Relaxed structures from a DFT study of Mo on Si's site at the Si core of the basal 90° Shockley partial in SiC (P63mc)

They can include metastable forms and reference structures, such as a clean host or a free molecule. Learned potentials proposed many of the starting structures, and made any amorphous part.

The defect in the dipole's cell (C448MoSi447, charge +2), relaxed in r2SCAN:
896
Lattice="19.5527 -20.1928 -1.5565 17.7566 20.1928 1.5522 0 0 12.3107" pbc="T T T"
Si 8.974 -2.385 -0.185
C 8.889 -5.503 -0.063
C 17.583 -17.959 -0.014
Si 19.382 -17.336 -0.009
C 19.459 -15.446 -0.011
Si 15.954 -14.779 -0.011
Si 21.25 -14.822 -0.012
C 15.975 -12.897 -0.011
C 21.285 -12.921 -0.013
Si 14.211 -12.265 -0.012
Si 19.516 -12.284 -0.012
Si 24.855 -12.314 -0.02
C 14.206 -10.397 -0.012
C 19.521 -10.394 -0.012
C 24.865 -10.401 -0.015
Si 12.43 -9.784 -0.014
Si 17.744 -9.761 -0.011
Si 23.083 -9.761 -0.012
Si 28.433 -9.768 -0.016
C 12.412 -7.913 -0.019
C 17.72 -7.871 -0.01
C 23.072 -7.849 -0.01
C 28.44 -7.834 -0.009
Si 8.883 -7.35 -0.035
Si 14.171 -7.278 -0.012
Si 19.488 -7.241 -0.01
Si 24.851 -7.211 -0.009
Si 30.232 -7.215 -0.017
C 14.129 -5.403 -0.009
C 19.434 -5.351 -0.008
C 24.82 -5.297 -0.005
C 30.254 -5.283 -0.021
Si 10.644 -4.884 -0.019
Si 5.409 -4.811 -0.022
Si 15.873 -4.746 -0.007
Si 21.196 -4.71 -0.009
Si 32.079 -4.696 -0.013
Si 26.603 -4.648 0.02
C 10.653 -3.054 -0.009
C 5.49 -2.926 -0.019
C 15.774 -2.856 0.001
C 21.085 -2.813 -0.011
C 32.15 -2.774 -0.016
Si 13.988 -2.252 0.003
Si 3.791 -2.238 0.01
Si 19.262 -2.199 -0.005
Si 30.357 -2.152 -0.05
Si 24.628 -2.134 0.01
C 13.786 -0.365 0.027
C 19.061 -0.313 -0.002
C 36.01 -0.301 -0.007
C 26.54 -2.711 0.073
C 4.055 -0.345 0.07
Si 5.935 0.243 0.122
Si 11.992 0.23 0.071
Si 27.176 0.546 0.296
Si 9.407 0.205 1.201
C 8.072 -3.027 1.362
Si 25.068 0.534 1.425
C 8.97 2.096 1.413
C 20.234 -17.978 1.533
C 22.122 -15.465 1.529
C 16.811 -15.425 1.527
Si 23.924 -14.852 1.521
Si 18.594 -14.801 1.528
C 13.328 -12.876 1.528
C 18.626 -12.909 1.527
C 23.955 -12.94 1.521
Si 16.862 -12.273 1.527
Si 22.181 -12.297 1.525
C 11.55 -10.407 1.526
C 16.861 -10.394 1.527
C 22.19 -10.396 1.527
C 27.54 -10.411 1.522
Si 9.773 -9.802 1.523
Si 15.086 -9.77 1.527
Si 20.408 -9.762 1.528
Si 25.759 -9.762 1.525
C 9.765 -7.941 1.511
C 15.063 -7.89 1.526
C 20.389 -7.863 1.529
C 25.759 -7.837 1.529
Si 11.529 -7.321 1.526
Si 16.823 -7.253 1.529
Si 22.163 -7.231 1.53
Si 27.544 -7.203 1.534
C 6.256 -5.455 1.515
C 11.508 -5.461 1.529
C 16.771 -5.369 1.532
C 22.114 -5.335 1.531
C 27.546 -5.271 1.546
Si 8.03 -4.875 1.457
Si 13.241 -4.784 1.529
Si 18.524 -4.726 1.532
Si 23.883 -4.689 1.534
Si 29.37 -4.676 1.53
C 2.887 -2.87 1.541
C 13.168 -2.894 1.541
C 18.412 -2.833 1.534
C 23.771 -2.789 1.536
C 29.418 -2.739 1.532
Si 6.373 -2.358 1.526
Si 11.396 -2.309 1.526
Si 16.608 -2.215 1.541
Si 21.93 -2.18 1.533
Si 33.116 -2.174 1.524
C 21.702 -0.295 1.531
C 33.357 -0.275 1.5
Si 19.893 0.329 1.54
Si 35.18 0.345 1.523
C 14.385 2.179 1.55
C 19.73 2.22 1.542
Si 5.187 2.796 1.544
Si 10.755 2.757 1.515
Si 16.155 2.822 1.545
Si 21.469 2.867 1.54
Si 31.896 2.928 1.542
C 5.251 4.697 1.535
C 10.69 4.66 1.53
C 16.07 4.713 1.542
C 21.4 4.749 1.545
C 31.932 4.796 1.544
Si 7.06 5.306 1.508
Si 12.471 5.315 1.539
Si 17.838 5.356 1.542
Si 28.429 5.467 1.548
C 7.079 7.229 1.526
C 12.445 7.227 1.54
C 17.8 7.251 1.543
C 23.121 7.282 1.547
C 28.429 7.324 1.542
Si 10.656 7.85 1.537
Si 16.014 7.87 1.542
Si 21.342 7.889 1.544
Si 26.652 7.922 1.548
C 10.658 9.772 1.541
C 16.007 9.766 1.543
C 21.33 9.765 1.542
C 26.645 9.778 1.538
Si 14.23 10.401 1.543
Si 19.558 10.397 1.543
Si 24.867 10.386 1.54
C 14.25 12.312 1.546
C 19.572 12.288 1.544
C 24.866 12.252 1.535
Si 16.041 12.929 1.546
Si 21.348 12.899 1.542
C 16.093 14.827 1.548
C 21.389 14.781 1.542
Si 17.893 15.45 1.549
Si 27.559 -2.185 1.603
C 11.157 -0.42 1.592
C 1.345 -0.316 1.55
C 16.395 -0.33 1.558
Si 3.157 0.303 1.567
Si 14.571 0.286 1.583
Mo 29.85 0.303 1.554
C 3.356 2.195 1.55
C 30.11 2.321 1.571
C 24.925 2.375 1.551
Si 26.665 3.001 1.601
C 26.671 4.846 1.572
Si 23.146 5.406 1.551
C 18.001 17.348 1.555
Si 16.257 17.995 1.55
C 6.746 -0.522 1.758
C 27.969 -0.334 1.768
C 8.278 -0.526 2.471
Si 8.809 -2.356 2.905
Si 8.882 -7.337 3.045
C 8.878 -5.478 3.02
Si 10.617 -4.829 3.049
C 24.425 -0.247 3.007
Si 7.945 2.718 2.971
C 7.957 4.641 3.026
C 17.579 -17.96 3.066
Si 19.377 -17.336 3.07
C 19.456 -15.446 3.067
Si 15.957 -14.772 3.068
Si 21.247 -14.821 3.066
C 15.979 -12.893 3.067
C 21.284 -12.92 3.064
Si 14.212 -12.268 3.069
Si 19.515 -12.285 3.067
Si 24.857 -12.316 3.058
C 14.208 -10.4 3.067
C 19.52 -10.395 3.067
C 24.866 -10.402 3.063
Si 12.433 -9.788 3.064
Si 17.743 -9.763 3.067
Si 23.083 -9.762 3.066
Si 28.433 -9.768 3.064
C 12.418 -7.923 3.059
C 17.719 -7.872 3.068
C 23.072 -7.851 3.068
C 28.44 -7.834 3.073
Si 14.173 -7.279 3.063
Si 19.487 -7.242 3.069
Si 24.851 -7.214 3.069
Si 30.232 -7.216 3.074
C 14.132 -5.404 3.064
C 19.432 -5.352 3.071
C 24.821 -5.303 3.071
C 30.256 -5.285 3.081
Si 5.41 -4.817 3.064
Si 15.872 -4.744 3.071
Si 21.194 -4.712 3.071
Si 26.603 -4.654 3.086
Si 32.086 -4.707 3.073
C 5.496 -2.94 3.072
C 10.575 -2.935 3.056
C 15.771 -2.852 3.078
C 21.078 -2.818 3.071
C 32.17 -2.794 3.075
C 26.543 -2.725 3.098
Si 3.787 -2.248 3.08
Si 13.979 -2.246 3.085
Si 19.259 -2.2 3.074
Si 30.387 -2.182 3.091
Si 24.662 -2.138 3.051
C 13.701 -0.364 3.14
C 3.973 -0.349 3.109
C 19.05 -0.315 3.072
C 30.85 -0.274 3.097
C 36.001 -0.299 3.074
Si 5.769 0.241 3.146
Si 0.513 0.324 3.093
Si 17.247 0.312 3.085
Si 22.548 0.36 3.052
Si 32.618 0.396 3.053
C 6.071 2.131 3.067
C 11.665 2.121 3.086
C 17.074 2.205 3.082
C 22.361 2.245 3.08
C 32.717 2.27 3.08
C 27.528 2.383 3.149
Si 2.495 2.832 3.092
Si 13.455 2.783 3.089
Si 18.825 2.845 3.079
Si 24.072 2.931 3.104
Si 34.505 2.886 3.079
Si 29.268 3.024 3.113
C 13.379 4.682 3.08
C 18.744 4.731 3.08
C 24.036 4.797 3.099
C 29.305 4.86 3.085
Si 9.761 5.277 3.064
Si 15.158 5.335 3.082
Si 20.5 5.375 3.082
Si 25.783 5.451 3.107
Si 31.078 5.451 3.084
C 9.76 7.208 3.074
C 15.124 7.24 3.081
C 20.465 7.262 3.082
C 25.772 7.312 3.09
Si 7.979 7.858 3.069
Si 13.334 7.859 3.081
Si 18.683 7.879 3.081
Si 23.994 7.907 3.085
Si 29.313 7.928 3.082
C 13.332 9.769 3.082
C 18.673 9.766 3.081
C 23.984 9.77 3.079
Si 11.554 10.414 3.08
Si 16.899 10.399 3.082
Si 22.211 10.392 3.081
C 11.567 12.345 3.084
C 16.918 12.299 3.084
C 22.217 12.271 3.08
Si 13.366 12.947 3.083
Si 18.701 12.918 3.083
Si 23.99 12.87 3.073
C 18.752 14.809 3.086
C 13.408 14.857 3.084
Si 20.54 15.428 3.084
Si 15.224 15.466 3.086
C 15.32 17.37 3.088
Si 18.913 17.98 3.094
Si 11.822 0.221 3.187
Si 27.852 0.588 3.457
Si 8.341 0.214 4.293
C 8.057 -3.006 4.496
Si 29.974 0.567 4.527
C 8.798 2.082 4.502
C 20.233 -17.977 4.607
C 22.122 -15.464 4.603
C 16.807 -15.431 4.606
Si 23.923 -14.85 4.596
Si 18.59 -14.805 4.607
C 13.325 -12.884 4.607
C 18.624 -12.911 4.606
C 23.955 -12.939 4.597
Si 16.861 -12.275 4.607
Si 22.181 -12.296 4.602
C 11.551 -10.406 4.603
C 16.86 -10.395 4.607
C 22.191 -10.396 4.605
C 27.539 -10.412 4.599
Si 9.773 -9.803 4.598
Si 15.086 -9.769 4.605
Si 20.409 -9.761 4.606
Si 25.76 -9.761 4.603
C 9.766 -7.943 4.584
C 15.062 -7.888 4.604
C 20.391 -7.861 4.607
C 25.758 -7.835 4.608
Si 11.528 -7.318 4.589
Si 16.823 -7.253 4.606
Si 22.166 -7.228 4.607
Si 27.541 -7.195 4.615
C 6.257 -5.461 4.597
C 11.507 -5.456 4.582
C 16.77 -5.369 4.609
C 22.121 -5.329 4.609
C 27.53 -5.255 4.629
Si 8.021 -4.866 4.556
Si 13.247 -4.795 4.603
Si 18.523 -4.726 4.61
Si 23.894 -4.679 4.609
Si 29.33 -4.629 4.614
C 2.89 -2.865 4.62
C 13.182 -2.916 4.613
C 18.411 -2.833 4.613
C 23.801 -2.773 4.603
C 29.324 -2.637 4.612
Si 11.415 -2.362 4.626
Si 6.377 -2.298 4.608
Si 16.609 -2.216 4.617
Si 21.94 -2.177 4.605
Si 33.128 -2.175 4.612
C 1.36 -0.316 4.64
C 16.408 -0.33 4.624
C 21.698 -0.295 4.581
C 33.361 -0.277 4.607
Si 14.596 0.288 4.64
Si 19.89 0.329 4.602
Si 35.176 0.345 4.618
Si 25.12 0.389 4.605
C 3.37 2.189 4.634
C 14.4 2.181 4.623
C 19.724 2.22 4.616
C 24.963 2.283 4.634
C 30.141 2.399 4.628
Si 10.686 2.684 4.598
Si 5.207 2.782 4.627
Si 16.163 2.825 4.621
Si 21.462 2.867 4.618
Si 31.9 2.953 4.626
C 10.657 4.62 4.61
C 5.258 4.687 4.615
C 16.075 4.715 4.619
C 21.397 4.75 4.62
C 26.666 4.837 4.649
C 31.943 4.815 4.62
Si 7.067 5.292 4.587
Si 12.454 5.295 4.616
Si 17.841 5.357 4.62
Si 23.14 5.418 4.627
Si 28.425 5.461 4.637
C 7.082 7.221 4.604
C 12.437 7.216 4.617
C 17.801 7.252 4.62
C 23.117 7.29 4.623
C 28.428 7.321 4.623
Si 10.654 7.851 4.614
Si 16.015 7.87 4.62
Si 21.339 7.892 4.621
Si 26.651 7.921 4.626
C 10.658 9.772 4.618
C 16.008 9.767 4.62
C 21.328 9.767 4.62
C 26.644 9.777 4.616
Si 14.231 10.403 4.62
Si 19.557 10.397 4.621
Si 24.868 10.388 4.617
C 14.25 12.314 4.622
C 19.571 12.287 4.622
C 24.867 12.256 4.612
Si 16.042 12.93 4.622
Si 21.347 12.899 4.62
C 16.093 14.828 4.624
C 21.388 14.779 4.621
Si 17.893 15.451 4.625
C 18 17.351 4.631
Si 16.254 17.996 4.629
Si 27.373 -2.083 4.676
C 6.594 -0.402 4.688
Si 3.185 0.298 4.667
Si 26.663 2.985 4.684
C 11.026 -0.533 4.836
C 26.918 -0.239 4.81
C 9.484 -0.554 5.513
Si 8.974 -2.385 5.97
C 17.582 -17.962 6.14
Si 19.379 -17.338 6.146
C 19.458 -15.447 6.144
Si 15.945 -14.787 6.144
Si 21.249 -14.822 6.144
C 15.972 -12.901 6.144
C 21.285 -12.921 6.142
Si 14.21 -12.266 6.144
Si 19.516 -12.285 6.143
Si 24.855 -12.313 6.135
C 14.205 -10.397 6.143
C 19.521 -10.395 6.144
C 24.865 -10.401 6.141
Si 12.43 -9.784 6.142
Si 17.744 -9.762 6.144
Si 23.084 -9.759 6.143
Si 28.433 -9.769 6.14
C 12.411 -7.913 6.137
C 17.72 -7.871 6.145
C 23.074 -7.847 6.146
C 28.441 -7.836 6.147
Si 8.883 -7.35 6.12
Si 14.17 -7.278 6.143
Si 19.488 -7.241 6.146
Si 24.854 -7.206 6.147
Si 30.233 -7.215 6.139
C 8.889 -5.503 6.092
C 14.129 -5.403 6.146
C 19.434 -5.351 6.148
C 30.258 -5.29 6.134
Si 10.644 -4.884 6.136
Si 5.409 -4.811 6.134
Si 15.873 -4.746 6.149
Si 21.196 -4.709 6.147
Si 32.08 -4.694 6.144
C 10.653 -3.054 6.146
C 5.49 -2.926 6.136
C 21.083 -2.812 6.146
C 32.158 -2.78 6.137
Si 30.373 -2.117 6.133
C 24.243 -0.266 6.103
C 36.012 -0.302 6.149
C 30.638 -0.219 6.087
Si 22.49 0.351 6.129
Si 32.508 0.381 6.129
C 11.691 2.122 6.142
Si 7.956 2.722 6.09
C 7.96 4.644 6.125
Si 9.762 5.281 6.144
Si 7.979 7.858 6.146
C 24.826 -5.29 6.152
Si 26.611 -4.63 6.188
C 15.774 -2.855 6.156
C 26.561 -2.689 6.246
Si 13.988 -2.252 6.158
Si 3.791 -2.238 6.165
Si 19.261 -2.198 6.151
Si 24.634 -2.124 6.169
C 13.787 -0.365 6.183
C 4.055 -0.346 6.226
C 19.059 -0.312 6.153
Si 11.992 0.23 6.226
Si 0.507 0.325 6.167
Si 17.241 0.312 6.166
C 6.101 2.14 6.183
C 17.071 2.204 6.162
C 22.35 2.244 6.152
C 32.701 2.261 6.155
C 27.519 2.356 6.227
Si 2.492 2.835 6.167
Si 13.467 2.795 6.153
Si 18.825 2.842 6.159
Si 24.063 2.937 6.156
Si 34.491 2.876 6.159
Si 29.265 2.965 6.188
C 13.384 4.689 6.155
C 18.744 4.729 6.159
C 24.031 4.802 6.158
C 29.296 4.827 6.17
Si 15.162 5.339 6.156
Si 20.501 5.374 6.16
Si 31.067 5.437 6.162
Si 25.781 5.45 6.182
C 9.761 7.21 6.152
C 15.125 7.241 6.158
C 20.465 7.262 6.16
C 25.771 7.312 6.167
Si 13.336 7.858 6.155
Si 18.684 7.879 6.16
Si 23.993 7.907 6.163
Si 29.313 7.929 6.161
C 13.334 9.766 6.157
C 18.673 9.766 6.16
C 23.984 9.771 6.157
Si 11.556 10.41 6.158
Si 16.899 10.399 6.16
Si 22.211 10.392 6.158
C 11.573 12.333 6.161
C 16.918 12.3 6.161
C 22.217 12.27 6.157
Si 13.369 12.945 6.163
Si 18.701 12.918 6.161
Si 23.991 12.868 6.152
C 18.752 14.81 6.163
C 13.414 14.852 6.165
Si 20.541 15.43 6.163
Si 15.226 15.465 6.165
C 15.329 17.368 6.167
Si 18.915 17.98 6.174
Si 5.935 0.243 6.278
Si 27.169 0.542 6.537
Si 9.407 0.205 7.357
C 8.072 -3.027 7.517
Si 8.029 -4.875 7.612
Si 25.075 0.535 7.56
C 8.97 2.096 7.568
C 20.234 -17.979 7.688
C 22.122 -15.466 7.684
C 16.81 -15.429 7.681
Si 23.924 -14.852 7.677
Si 18.591 -14.803 7.681
C 13.328 -12.877 7.683
C 18.625 -12.91 7.682
C 23.955 -12.94 7.676
Si 16.861 -12.275 7.681
Si 22.181 -12.296 7.68
C 11.55 -10.407 7.682
C 16.861 -10.395 7.682
C 22.191 -10.395 7.682
C 27.54 -10.411 7.677
Si 9.773 -9.802 7.679
Si 15.086 -9.77 7.682
Si 20.409 -9.761 7.683
Si 25.76 -9.761 7.68
C 9.765 -7.941 7.666
C 15.063 -7.89 7.681
C 20.39 -7.862 7.685
C 25.761 -7.835 7.685
Si 11.529 -7.321 7.681
Si 16.823 -7.253 7.684
Si 22.164 -7.229 7.685
Si 27.546 -7.198 7.689
C 6.256 -5.455 7.671
C 11.508 -5.462 7.684
C 16.771 -5.369 7.687
C 22.116 -5.332 7.687
C 27.554 -5.272 7.701
Si 13.241 -4.784 7.685
Si 18.524 -4.725 7.687
Si 23.886 -4.683 7.689
Si 29.379 -4.665 7.687
C 2.887 -2.87 7.696
C 13.168 -2.894 7.697
C 18.412 -2.832 7.69
C 23.773 -2.786 7.691
C 29.45 -2.762 7.686
Si 6.373 -2.358 7.681
Si 11.396 -2.309 7.681
Si 16.608 -2.215 7.697
Si 21.933 -2.178 7.688
Si 33.12 -2.175 7.681
C 11.157 -0.42 7.747
C 1.344 -0.316 7.706
C 16.395 -0.33 7.714
C 21.698 -0.294 7.685
C 33.364 -0.279 7.652
Si 3.156 0.303 7.723
Si 14.571 0.286 7.738
Si 19.893 0.329 7.695
Si 35.171 0.341 7.678
Si 29.922 0.403 7.676
C 3.356 2.194 7.706
C 14.385 2.179 7.705
C 19.728 2.22 7.697
C 30.086 2.293 7.713
C 24.914 2.385 7.706
Si 5.187 2.796 7.699
Si 10.755 2.757 7.67
Si 16.155 2.822 7.701
Si 21.468 2.867 7.695
Si 31.864 2.905 7.699
C 5.251 4.697 7.69
C 10.69 4.66 7.686
C 16.07 4.713 7.697
C 21.399 4.749 7.7
C 26.668 4.849 7.729
C 31.924 4.784 7.698
Si 7.06 5.306 7.663
Si 12.472 5.315 7.694
Si 17.839 5.356 7.698
Si 23.146 5.407 7.706
Si 28.426 5.47 7.704
C 7.079 7.228 7.682
C 12.446 7.227 7.695
C 17.8 7.251 7.698
C 23.121 7.283 7.702
C 28.428 7.327 7.698
Si 10.656 7.85 7.692
Si 16.014 7.87 7.698
Si 21.342 7.889 7.699
Si 26.651 7.923 7.703
C 10.659 9.772 7.696
C 16.007 9.766 7.698
C 21.329 9.766 7.697
C 26.644 9.779 7.694
Si 14.23 10.401 7.698
Si 19.558 10.397 7.698
Si 24.867 10.386 7.695
C 14.25 12.311 7.701
C 19.571 12.288 7.699
C 24.866 12.252 7.69
Si 16.041 12.929 7.701
Si 21.348 12.9 7.697
C 16.094 14.826 7.703
C 21.388 14.781 7.698
Si 17.893 15.449 7.704
C 18.002 17.347 7.709
Si 16.258 17.994 7.707
Si 27.655 -2.102 7.759
Si 26.659 3 7.755
C 6.746 -0.522 7.913
C 28.159 -0.244 7.887
C 8.278 -0.526 8.626
Si 8.808 -2.356 9.061
C 30.829 -0.25 9.145
Si 7.945 2.718 9.126
C 17.579 -17.96 9.219
Si 19.377 -17.336 9.223
C 19.456 -15.446 9.221
Si 15.959 -14.771 9.22
Si 21.247 -14.821 9.221
C 15.98 -12.892 9.222
C 21.284 -12.92 9.219
Si 14.213 -12.268 9.222
Si 19.515 -12.285 9.221
Si 24.857 -12.315 9.213
C 14.208 -10.4 9.222
C 19.521 -10.394 9.222
C 24.867 -10.401 9.218
Si 12.433 -9.789 9.22
Si 17.743 -9.763 9.222
Si 23.084 -9.76 9.221
Si 28.433 -9.767 9.219
C 12.418 -7.923 9.215
C 17.719 -7.872 9.223
C 23.075 -7.847 9.223
C 28.441 -7.834 9.228
Si 8.882 -7.337 9.2
Si 14.173 -7.279 9.218
Si 19.487 -7.241 9.224
Si 24.855 -7.207 9.223
Si 30.233 -7.214 9.229
C 8.878 -5.478 9.175
C 14.132 -5.404 9.219
C 19.433 -5.352 9.226
C 24.828 -5.293 9.224
C 30.26 -5.291 9.237
Si 5.41 -4.817 9.22
Si 10.617 -4.829 9.204
Si 15.872 -4.744 9.226
Si 21.195 -4.711 9.225
Si 32.086 -4.701 9.228
Si 26.614 -4.633 9.227
C 5.495 -2.94 9.228
C 10.575 -2.935 9.211
C 15.77 -2.852 9.233
C 21.079 -2.817 9.226
C 32.178 -2.799 9.233
C 26.568 -2.695 9.229
Si 3.786 -2.248 9.235
Si 13.979 -2.246 9.241
Si 19.26 -2.199 9.23
Si 24.675 -2.128 9.198
Si 30.412 -2.117 9.214
C 19.053 -0.315 9.23
C 35.999 -0.3 9.229
C 24.414 -0.242 9.154
Si 0.51 0.324 9.248
Si 17.248 0.313 9.242
Si 22.551 0.361 9.204
Si 32.573 0.369 9.198
C 6.071 2.131 9.222
C 11.665 2.121 9.241
C 17.074 2.205 9.238
C 22.358 2.246 9.237
C 32.715 2.259 9.229
Si 2.494 2.832 9.247
Si 13.455 2.783 9.245
Si 18.826 2.845 9.234
Si 34.495 2.879 9.229
Si 29.278 3.014 9.24
C 7.957 4.641 9.181
C 13.38 4.682 9.236
C 18.744 4.731 9.236
C 29.304 4.857 9.237
Si 9.761 5.277 9.22
Si 15.159 5.335 9.237
Si 20.501 5.375 9.238
Si 31.076 5.448 9.235
C 9.76 7.208 9.23
C 15.124 7.24 9.237
C 20.465 7.262 9.238
C 25.772 7.312 9.247
Si 7.979 7.859 9.224
Si 13.335 7.859 9.236
Si 18.684 7.879 9.237
Si 23.994 7.907 9.241
Si 29.313 7.927 9.238
C 13.333 9.768 9.238
C 18.673 9.766 9.237
C 23.984 9.771 9.235
Si 11.554 10.414 9.236
Si 16.899 10.399 9.237
Si 22.211 10.392 9.236
C 11.568 12.343 9.24
C 16.918 12.299 9.239
C 22.217 12.271 9.235
Si 13.367 12.948 9.239
Si 18.7 12.918 9.239
Si 23.99 12.87 9.229
C 18.752 14.809 9.241
C 13.409 14.854 9.24
Si 20.54 15.428 9.239
Si 15.223 15.466 9.242
C 15.326 17.367 9.243
Si 18.913 17.979 9.25
C 13.701 -0.364 9.295
C 3.973 -0.35 9.265
Si 5.769 0.24 9.301
Si 11.822 0.221 9.342
C 27.531 2.379 9.301
Si 24.069 2.933 9.254
C 24.034 4.8 9.257
Si 25.782 5.451 9.261
Si 27.866 0.567 9.572
Si 8.341 0.214 10.448
Si 29.973 0.563 10.56
C 9.766 -7.943 10.739
Si 11.528 -7.318 10.744
C 11.507 -5.456 10.737
Si 8.021 -4.866 10.711
C 8.057 -3.006 10.651
C 29.324 -2.634 10.749
C 21.707 -0.295 10.74
Si 25.115 0.389 10.744
C 8.798 2.082 10.658
Si 7.067 5.292 10.743
C 20.233 -17.976 10.762
C 22.122 -15.463 10.758
C 16.81 -15.427 10.761
Si 23.924 -14.85 10.751
Si 18.593 -14.802 10.761
C 13.326 -12.883 10.762
C 18.626 -12.909 10.761
C 23.955 -12.939 10.752
Si 16.862 -12.273 10.761
Si 22.181 -12.296 10.757
C 11.551 -10.407 10.759
C 16.861 -10.393 10.762
C 22.191 -10.395 10.759
C 27.539 -10.412 10.754
Si 9.774 -9.803 10.754
Si 15.086 -9.768 10.76
Si 20.409 -9.761 10.76
Si 25.76 -9.761 10.758
C 15.062 -7.888 10.759
C 20.391 -7.86 10.762
C 25.759 -7.835 10.762
Si 16.823 -7.253 10.761
Si 22.166 -7.227 10.762
Si 27.541 -7.193 10.766
C 6.257 -5.461 10.752
C 16.771 -5.369 10.764
C 22.122 -5.328 10.763
C 27.53 -5.252 10.777
Si 13.247 -4.795 10.759
Si 18.523 -4.726 10.765
Si 23.895 -4.678 10.76
Si 29.332 -4.623 10.757
C 2.89 -2.865 10.776
C 13.182 -2.916 10.768
C 18.411 -2.833 10.768
C 23.805 -2.77 10.753
Si 11.415 -2.362 10.781
Si 6.377 -2.298 10.764
Si 16.609 -2.216 10.772
Si 21.944 -2.177 10.758
Si 33.127 -2.175 10.76
Si 27.373 -2.084 10.819
C 6.594 -0.402 10.843
C 1.359 -0.316 10.796
C 16.409 -0.33 10.779
C 33.357 -0.278 10.759
Si 3.184 0.298 10.822
Si 14.596 0.288 10.796
Si 19.894 0.329 10.76
Si 35.172 0.345 10.77
C 3.37 2.189 10.789
C 14.401 2.181 10.778
C 19.725 2.22 10.773
C 24.965 2.282 10.787
C 30.151 2.398 10.769
Si 10.686 2.684 10.754
Si 5.207 2.782 10.783
Si 16.163 2.825 10.776
Si 21.463 2.867 10.773
Si 26.667 2.982 10.821
Si 31.904 2.953 10.763
C 10.657 4.62 10.765
C 5.258 4.687 10.77
C 16.075 4.715 10.775
C 21.397 4.75 10.777
C 26.669 4.834 10.805
C 31.946 4.816 10.773
Si 12.454 5.295 10.771
Si 17.841 5.357 10.775
Si 23.14 5.418 10.783
Si 28.429 5.456 10.784
C 7.082 7.221 10.759
C 12.437 7.216 10.773
C 17.801 7.252 10.776
C 23.117 7.29 10.78
C 28.429 7.318 10.78
Si 10.654 7.851 10.769
Si 16.015 7.87 10.775
Si 21.339 7.892 10.777
Si 26.652 7.92 10.782
C 10.658 9.772 10.773
C 16.008 9.767 10.776
C 21.328 9.767 10.775
C 26.645 9.776 10.771
Si 14.231 10.403 10.776
Si 19.557 10.397 10.776
Si 24.868 10.388 10.772
C 14.25 12.314 10.778
C 19.571 12.287 10.777
C 24.867 12.256 10.767
Si 16.041 12.93 10.778
Si 21.347 12.899 10.775
C 16.093 14.827 10.78
C 21.388 14.779 10.776
Si 17.893 15.451 10.781
C 18.001 17.351 10.787
Si 16.254 17.995 10.784
C 26.903 -0.243 10.93
C 11.026 -0.533 10.991
C 9.484 -0.554 11.668
C 30.64 -0.223 12.152
Si 7.956 2.722 12.245
C 24.265 -0.265 12.266
Si 0.507 0.326 12.322
Si 17.241 0.312 12.321
Si 22.496 0.353 12.29
Si 32.542 0.403 12.277
C 6.101 2.14 12.338
C 11.691 2.122 12.297
C 17.071 2.204 12.318
C 22.354 2.245 12.309
C 32.707 2.272 12.307
Si 2.492 2.835 12.322
Si 13.467 2.795 12.308
Si 18.826 2.842 12.314
Si 24.067 2.935 12.307
Si 34.501 2.883 12.31
Si 29.277 2.96 12.312
C 7.96 4.645 12.28
C 13.384 4.689 12.311
C 18.744 4.729 12.315
C 24.034 4.799 12.316
C 29.304 4.821 12.326
Si 9.762 5.281 12.299
Si 15.161 5.339 12.312
Si 20.501 5.374 12.316
Si 25.783 5.449 12.335
Si 31.074 5.439 12.312
C 9.76 7.21 12.307
C 15.125 7.241 12.313
C 20.465 7.262 12.316
C 25.772 7.31 12.323
Si 7.979 7.858 12.301
Si 13.335 7.858 12.311
Si 18.683 7.879 12.315
Si 23.994 7.906 12.318
Si 29.313 7.929 12.315
C 13.334 9.767 12.313
C 18.673 9.766 12.315
C 23.985 9.77 12.312
Si 11.556 10.41 12.313
Si 16.899 10.399 12.315
Si 22.211 10.392 12.313
C 11.573 12.334 12.318
C 16.918 12.3 12.317
C 22.217 12.27 12.313
Si 13.369 12.945 12.319
Si 18.701 12.919 12.316
Si 23.991 12.867 12.308
C 18.752 14.81 12.319
C 13.414 14.852 12.323
Si 20.54 15.43 12.318
Si 15.226 15.465 12.321
C 15.328 17.368 12.325
Si 18.914 17.98 12.329
C 27.527 2.354 12.384
